Relaxed point defects in BaSiO3 (P212121)

Each is one defect in a periodic cell, named by the atoms that it adds and removes. Nearby atoms may have rearranged, and its site needn't be the most stable one. Unless it was free, the lattice is the bulk crystal's, which may come from another functional.

One interstitial Ag atom (AgBa16O48Si16, net moment 1 μB), relaxed in r2SCAN with the lattice free:
81
Lattice="-9.2272 -5.6073 0.0597 -9.2621 5.664 0.0795 0.0423 16.885 -12.5983" pbc="T T T"
O -2.979 15.3 -12.116
O -12.256 15.365 -12.085
O -7.588 15.432 -11.986
O -16.795 15.603 -11.897
O -5.82 19.227 -11.762
O -5.657 13.683 -11.698
Si -15.183 15.227 -11.671
Si -5.953 15.264 -11.688
Si -10.687 15.317 -11.584
Si -1.383 15.35 -11.649
Ba -8.315 12.605 -10.955
Ba -12.521 18.162 -11.006
O -10.296 19.594 -10.912
Ba -12.795 12.456 -10.764
O -10.503 13.94 -10.79
Ba -8.108 18.057 -10.827
O -10.406 10.954 -10.563
O -10.359 16.575 -10.649
O -5.625 16.15 -10.392
O -14.613 15.903 -10.345
Ag -5.699 12.346 -9.333
O -3.496 13.329 -8.488
O -7.987 7.803 -8.383
Ba -10.227 9.506 -8.252
O -12.829 13.375 -8.285
O -8.295 13.393 -8.32
Ba -10.356 15.116 -8.242
Ba -5.672 9.46 -7.944
Ba -14.905 9.663 -7.882
O -8.139 5.209 -7.483
O -12.519 10.827 -7.316
O -3.35 10.825 -7.312
Si -7.782 6.744 -7.196
O -8.151 10.847 -7.229
Si -12.383 6.81 -7.149
Si -12.397 12.413 -7.08
Si -7.878 12.43 -7.113
O -6.163 6.764 -6.778
O -10.79 7.144 -6.788
O -6.262 12.641 -6.73
O -10.833 12.8 -6.685
O -8.462 7.263 -5.766
O -3.87 7.128 -5.71
O -13.119 7.347 -5.75
O -17.739 7.374 -5.597
Si -10.061 7.298 -5.308
Si -5.486 7.255 -5.332
Si -0.844 7.293 -5.283
Si -14.71 7.368 -5.246
O -5.772 8.814 -5.094
O -5.744 3.215 -4.884
O -10.34 8.72 -4.626
O -10.385 3.09 -4.518
Ba -3.342 4.518 -4.519
Ba -12.638 4.562 -4.457
Ba -8.015 10.183 -4.468
Ba -8.009 4.536 -4.436
O -10.353 6.082 -4.308
O -1.097 6.061 -4.289
O -14.934 6.234 -4.137
O -5.805 6.239 -4.143
O -3.526 3.474 -2.128
Ba -10.457 1.935 -1.976
O -12.813 3.538 -2.016
O -7.983 3.54 -1.974
O -17.2 3.582 -1.955
Ba -10.496 7.501 -2.027
Ba -5.845 1.779 -1.84
Ba -15.085 1.819 -1.732
O -12.574 0.48 -1.239
O -3.31 0.474 -1.246
O -8.215 6.162 -1.19
O -8.294 0.474 -1.098
Si -12.979 -1.041 -0.924
Si -12.993 4.625 -0.855
Si -8.377 -1.107 -0.846
Si -8.352 4.603 -0.834
O -14.586 -1.024 -0.48
O -5.33 -0.959 -0.467
O -9.931 -1.555 -0.435
O -9.945 4.325 -0.432

One interstitial H atom (Ba16HO48Si16, net moment 1 μB), relaxed in r2SCAN with the lattice free:
81
Lattice="-9.1842 -5.6161 -0.0066 -9.1824 5.6132 0.0184 0.0107 16.8163 -12.4756" pbc="T T T"
O -16.861 15.245 -11.93
O -12.273 15.232 -11.933
O -3.088 15.244 -11.938
O -7.678 15.26 -11.931
Si -15.24 15.092 -11.577
Si -10.654 15.118 -11.554
Si -6.056 15.115 -11.576
Si -1.468 15.125 -11.562
O -5.768 13.548 -11.38
O -14.96 13.532 -11.335
O -10.353 13.569 -11.277
O -10.351 19.187 -11.273
Ba -12.709 12.242 -10.693
Ba -8.122 12.244 -10.696
Ba -12.693 17.863 -10.696
Ba -8.12 17.854 -10.679
O -10.342 10.549 -10.393
O -14.901 16.106 -10.388
O -5.734 16.115 -10.37
O -10.349 16.163 -10.381
H -5.769 12.447 -9.087
O -12.575 7.776 -8.325
O -8.001 7.77 -8.33
O -12.595 13.381 -8.316
O -8.023 13.389 -8.296
Ba -14.816 9.476 -7.973
Ba -10.225 9.461 -8.003
Ba -5.634 9.47 -8
Ba -10.232 15.08 -7.989
O -7.989 5.18 -7.435
O -12.575 10.793 -7.412
O -7.983 10.796 -7.41
O -3.401 10.8 -7.411
Si -7.694 6.729 -7.153
Si -12.283 6.734 -7.145
Si -12.284 12.345 -7.136
Si -7.7 12.347 -7.123
O -10.664 6.848 -6.765
O -6.074 6.849 -6.776
O -10.667 12.471 -6.754
O -6.089 12.481 -6.723
O -17.563 7.173 -5.673
O -12.962 7.196 -5.694
O -8.367 7.179 -5.697
O -3.78 7.186 -5.702
Si -14.575 7.299 -5.284
Si -9.985 7.299 -5.312
Si -5.399 7.297 -5.318
Si -0.815 7.301 -5.312
O -10.289 3.235 -5.035
O -14.876 8.841 -4.975
O -10.278 8.849 -5.03
O -5.698 8.845 -5.032
Ba -3.339 4.565 -4.453
Ba -12.527 4.564 -4.448
Ba -7.936 4.565 -4.443
Ba -7.932 10.178 -4.435
O -5.704 6.248 -4.15
O -14.866 6.234 -4.126
O -10.293 6.255 -4.14
O -1.129 6.255 -4.143
O -17.239 3.45 -2.063
O -8.064 3.447 -2.073
O -12.653 3.454 -2.07
O -3.45 3.452 -2.083
Ba -15.009 1.757 -1.772
Ba -10.422 1.76 -1.772
Ba -5.827 1.75 -1.774
Ba -1.232 1.761 -1.78
O -12.66 0.425 -1.18
O -8.081 0.432 -1.199
O -3.462 0.435 -1.192
O -8.068 6.042 -1.183
Si -12.954 -1.128 -0.914
Si -8.37 -1.117 -0.912
Si -12.954 4.501 -0.898
Si -8.367 4.493 -0.902
O -14.576 -1.256 -0.551
O -9.987 -1.244 -0.531
O -5.394 -1.206 -0.542
O -9.986 4.379 -0.521

One interstitial Fe atom (Ba16FeO48Si16, net moment 2 μB), relaxed in r2SCAN with the lattice free:
81
Lattice="-9.2403 -5.6791 -0.0786 -9.1812 5.5815 -0.0142 0.0258 16.819 -12.523" pbc="T T T"
O -7.721 14.997 -12.185
O -12.316 15.432 -12.053
O -3.065 15.441 -11.959
O -7.668 20.652 -12.027
O -5.595 13.403 -11.841
Si -6.141 14.903 -11.668
Si -15.291 14.966 -11.678
Si -10.723 15.089 -11.705
Si -1.47 15.095 -11.633
O -10.563 13.503 -11.483
O -14.908 13.43 -11.406
O -10.501 19.101 -11.38
Ba -8.167 12.169 -10.974
Ba -8.165 17.788 -10.84
O -10.258 10.432 -10.559
Ba -12.697 12.154 -10.612
O -5.896 10.445 -10.482
Ba -3.627 12.246 -10.524
O -10.316 16.084 -10.52
O -6.038 15.776 -10.282
Fe -7.188 14.57 -9.34
O -8.15 7.587 -8.5
O -8.176 13.289 -8.393
O -12.539 13.686 -8.277
O -12.512 8.036 -8.215
Ba -10.169 9.456 -8.118
O -12.35 11.068 -8.101
Ba -5.614 9.572 -8.037
Ba -10.243 15.255 -8.036
O -3.426 11.069 -7.938
Ba -14.503 9.725 -7.589
Si -12.313 6.761 -7.269
O -7.974 10.826 -7.287
Si -12.189 12.456 -7.318
O -7.993 5.147 -7.193
Si -7.762 6.734 -7.203
Si -7.721 12.401 -7.122
O -6.133 6.985 -6.922
O -10.719 6.674 -6.793
O -10.637 12.579 -6.777
O -6.115 12.623 -6.783
O -3.83 6.847 -5.865
O -13.054 6.886 -5.791
O -17.629 7.29 -5.787
O -8.437 7.376 -5.818
Si -14.638 7.188 -5.372
Si -10.05 7.286 -5.386
Si -5.39 7.253 -5.446
Si -0.824 7.361 -5.269
O -10.489 8.807 -5.15
O -5.496 8.812 -5.097
O -14.77 8.739 -4.98
O -10.457 3.166 -4.898
Ba -8.001 4.493 -4.483
Ba -7.953 10.099 -4.544
O -15.039 6.12 -4.253
O -5.822 6.194 -4.329
Ba -12.577 4.586 -4.21
Ba -3.329 4.602 -4.186
O -10.232 6.243 -4.186
O -1.058 6.21 -4.18
O -17.337 3.331 -2.281
O -8.049 3.327 -2.139
Ba -15.08 1.572 -1.942
O -12.849 3.167 -1.915
O -3.503 3.168 -1.919
Ba -10.504 1.622 -1.824
Ba -5.86 1.628 -1.791
O -12.755 0.125 -1.75
Ba -1.257 1.656 -1.744
O -3.486 0.204 -1.613
O -8.14 0.315 -1.245
O -8.081 5.902 -1.172
Si -8.442 -1.247 -1.051
Si -13.05 -1.275 -1.024
Si -3.864 -1.18 -0.894
Si -8.366 4.338 -0.944
O -10.058 -1.348 -0.654
O -14.653 -1.323 -0.593
O -9.992 4.212 -0.602
O -5.426 -1.004 -0.354

One interstitial C atom (Ba16CO48Si16, net moment 2 μB), relaxed in r2SCAN with the lattice free:
81
Lattice="-9.1927 -5.6819 0.0061 -9.1883 5.6745 0.0069 0.0023 -17.0359 -12.5203" pbc="T T T"
O -12.257 -18.569 -11.951
O -7.673 -18.563 -11.999
O -12.268 -12.898 -11.977
O -7.664 -12.926 -12.016
Si -10.629 -18.687 -11.601
Si -6.065 -18.672 -11.596
Si -10.645 -13.014 -11.616
Si -6.051 -12.993 -11.619
O -10.311 -20.254 -11.443
O -10.346 -14.576 -11.398
O -14.984 -14.442 -10.957
O -5.763 -14.443 -10.996
Ba -3.475 -15.897 -10.871
Ba -12.732 -15.895 -10.806
Ba -8.108 -15.91 -10.832
Ba -8.105 -10.257 -10.679
O -5.733 -17.46 -10.597
O -5.729 -11.795 -10.609
O -10.332 -17.697 -10.378
O -10.356 -12.011 -10.403
O -8.199 -15.121 -8.415
O -12.575 -14.866 -8.361
Ba -5.472 -13.301 -8.369
O -12.542 -9.231 -8.443
O -8.063 -8.898 -8.38
Ba -14.765 -13.059 -8.272
Ba -10.324 -13.278 -8.072
Ba -10.205 -7.304 -7.961
C -7.875 -11.619 -7.755
O -12.603 -11.768 -7.386
O -3.529 -11.766 -7.434
Si -12.275 -10.207 -7.198
Si -3.157 -10.229 -7.169
Si -7.676 -9.891 -7.205
O -7.806 -6.18 -7.228
Si -16.902 -10.26 -7.12
O -7.794 -12.676 -7.039
O -10.67 -10.062 -6.807
O -15.322 -9.834 -6.796
O -6.104 -9.649 -6.776
O -10.723 -4.531 -6.767
O -12.992 -9.623 -5.807
O -8.393 -9.72 -5.728
O -3.803 -9.683 -5.735
O -8.423 -4.138 -5.689
Si -10.018 -9.628 -5.344
Si -5.397 -9.635 -5.27
Si -10.038 -4.014 -5.326
Si -5.392 -3.989 -5.32
O -10.336 -2.456 -5.102
O -10.307 -8.081 -5.049
O -14.895 -8.288 -4.57
O -5.665 -8.257 -4.507
Ba -12.577 -6.793 -4.477
Ba -3.338 -6.784 -4.476
Ba -7.931 -6.748 -4.418
O -14.902 -5.235 -4.35
O -5.629 -5.245 -4.353
Ba -7.955 -1.1 -4.359
O -10.318 -10.695 -4.189
O -10.36 -5.039 -4.139
O -12.509 -2.192 -2.061
O -3.365 -2.205 -2.088
Ba -15.022 -3.863 -2.002
Ba -5.829 -3.883 -2.02
O -17.341 -2.311 -2.044
O -8.163 -2.319 -2.021
Ba -10.41 -3.963 -1.768
Ba -10.419 1.738 -1.795
O -7.975 -5.348 -1.4
O -7.972 0.328 -1.426
O -12.758 0.407 -1.194
O -3.592 0.394 -1.225
Si -17.551 -1.161 -0.95
Si -12.935 -1.164 -0.913
Si -3.776 -1.175 -0.936
Si -8.364 -1.149 -0.946
O -14.544 -1.461 -0.582
O -5.373 -1.475 -0.574
O -9.967 -1.075 -0.498
O -0.78 -1.119 -0.526

One interstitial S atom (Ba16O48SSi16), relaxed in r2SCAN with the lattice free:
81
Lattice="-9.2203 -5.6834 -0.011 -9.2189 5.6806 -0.0097 -0.0162 -17.0472 -12.5503" pbc="T T T"
O -12.295 -18.837 -12.084
O -7.696 -13.112 -12.101
O -7.703 -18.466 -11.961
O -12.341 -12.936 -12.045
Si -6.092 -13.018 -11.677
Si -10.705 -18.7 -11.621
Si -6.091 -18.569 -11.557
Si -10.736 -13.002 -11.625
O -15.012 -14.431 -11.24
O -5.76 -14.446 -11.031
O -10.461 -14.407 -10.901
O -1.126 -14.409 -10.897
Ba -3.533 -15.868 -10.82
Ba -8.169 -15.847 -10.793
Ba -12.743 -15.898 -10.731
O -10.416 -11.767 -10.655
O -5.843 -11.766 -10.707
Ba -8.178 -10.265 -10.708
O -10.479 -17.45 -10.644
O -5.791 -17.508 -10.401
O -8.005 -14.84 -8.355
Ba -10.288 -13.201 -8.365
Ba -5.665 -13.073 -8.366
O -12.727 -9.206 -8.39
Ba -10.282 -7.545 -8.372
O -7.944 -9.067 -8.304
O -3.532 -9.109 -8.283
Ba -14.911 -13.117 -8.105
O -8.169 -11.721 -7.861
O -3.227 -11.747 -7.705
O -8.148 -6.106 -7.594
O -12.564 -11.817 -7.519
Si -7.759 -10.287 -7.283
Si -16.985 -10.277 -7.247
Si -12.352 -10.254 -7.244
Si -3.107 -10.228 -7.22
O -10.753 -10.022 -6.866
O -6.161 -10.41 -6.831
O -15.365 -10.296 -6.814
O -1.542 -9.86 -6.768
O -8.457 -9.937 -5.798
O -13.061 -9.845 -5.776
O -14.857 -7.848 -5.793
O -8.411 -4.17 -5.764
O -3.852 -10.041 -5.736
Si -14.634 -9.414 -5.647
Si -10.067 -9.926 -5.364
Si -5.483 -9.889 -5.408
Si -9.999 -4.166 -5.305
O -5.772 -8.329 -5.201
O -10.418 -8.53 -4.655
Ba -8.18 -7.125 -4.738
Ba -3.226 -7.123 -4.749
Ba -12.58 -6.884 -4.516
O -10.224 -2.794 -4.512
Ba -7.912 -1.284 -4.502
O -1.102 -5.487 -4.384
O -10.331 -5.441 -4.396
O -15.014 -5.171 -4.17
O -5.894 -4.024 -4.087
S -5.717 -5.7 -3.671
O -8.075 -7.821 -2.198
O -12.596 -2.091 -2.201
O -3.585 -2.176 -2.074
Ba -10.435 -3.866 -1.991
O -7.927 -2.125 -2.038
Ba -10.574 1.729 -2.036
Ba -15.145 -3.897 -1.904
Ba -5.887 -3.882 -1.381
O -12.642 -5.234 -1.271
O -8.234 0.476 -1.198
O -8.255 -5.285 -1.006
Si -17.647 -1.203 -0.956
Si -12.955 -1.168 -0.941
Si -8.376 -1.097 -0.894
Si -3.792 -1.077 -0.924
O -12.665 0.415 -0.946
O -14.573 -1.431 -0.61
O -10.016 4.127 -0.57
O -9.963 -1.458 -0.549
O -5.397 -1.078 -0.466

One interstitial Ni atom (Ba16NiO48Si16), relaxed in r2SCAN with the lattice free:
81
Lattice="-9.2298 -5.674 -0.0688 -9.1718 5.5782 -0.0036 0.038 16.8055 -12.509" pbc="T T T"
O -7.7 14.973 -12.165
O -12.284 15.405 -12.017
O -7.648 20.644 -11.989
O -3.053 15.424 -11.946
O -5.611 13.393 -11.756
Si -6.117 14.911 -11.662
Si -10.687 15.068 -11.679
Si -15.259 14.955 -11.639
Si -1.458 15.083 -11.612
O -10.523 13.484 -11.451
O -14.878 13.418 -11.37
O -10.474 19.086 -11.35
Ba -8.138 12.164 -10.902
Ba -8.129 17.76 -10.799
Ba -12.666 12.144 -10.58
O -10.245 10.427 -10.527
O -5.865 10.437 -10.454
Ba -3.596 12.221 -10.508
O -10.27 16.063 -10.498
O -6.023 15.765 -10.281
Ni -7.148 14.555 -9.325
O -8.131 7.59 -8.476
O -8.161 13.298 -8.399
O -12.519 13.659 -8.257
O -12.515 8.016 -8.214
Ba -10.168 9.45 -8.089
O -12.37 11.039 -8.059
Ba -5.597 9.559 -8.012
Ba -10.192 15.214 -8.016
O -3.4 11.045 -7.921
Ba -14.555 9.699 -7.631
Si -12.294 6.754 -7.256
O -7.964 10.826 -7.302
Si -12.184 12.431 -7.289
O -8.002 5.154 -7.157
Si -7.755 6.738 -7.175
Si -7.709 12.401 -7.134
O -6.124 6.97 -6.896
O -10.699 6.699 -6.781
O -10.625 12.531 -6.761
O -6.101 12.616 -6.79
O -13.034 6.881 -5.777
O -3.819 6.857 -5.838
O -17.603 7.284 -5.78
O -8.424 7.394 -5.794
Si -14.618 7.194 -5.367
Si -10.037 7.293 -5.364
Si -5.383 7.254 -5.423
Si -0.815 7.353 -5.275
O -10.478 8.81 -5.112
O -5.494 8.817 -5.091
O -14.75 8.747 -4.987
O -10.44 3.172 -4.924
Ba -7.987 4.494 -4.465
Ba -7.941 10.103 -4.539
O -5.813 6.207 -4.294
Ba -12.557 4.582 -4.21
Ba -3.329 4.607 -4.181
O -15.023 6.133 -4.242
O -10.218 6.238 -4.175
O -1.043 6.22 -4.166
O -17.313 3.335 -2.267
O -8.037 3.329 -2.117
Ba -15.064 1.574 -1.902
O -12.818 3.158 -1.908
O -3.502 3.168 -1.915
Ba -10.483 1.619 -1.801
Ba -5.851 1.628 -1.787
O -12.737 0.13 -1.714
Ba -1.248 1.656 -1.744
O -3.476 0.203 -1.617
O -8.124 0.315 -1.221
O -8.069 5.905 -1.151
Si -13.032 -1.276 -1.002
Si -8.43 -1.248 -1.042
Si -3.846 -1.184 -0.904
Si -8.354 4.342 -0.922
O -10.046 -1.354 -0.647
O -14.635 -1.321 -0.568
O -9.982 4.214 -0.584
O -5.418 -1.024 -0.382
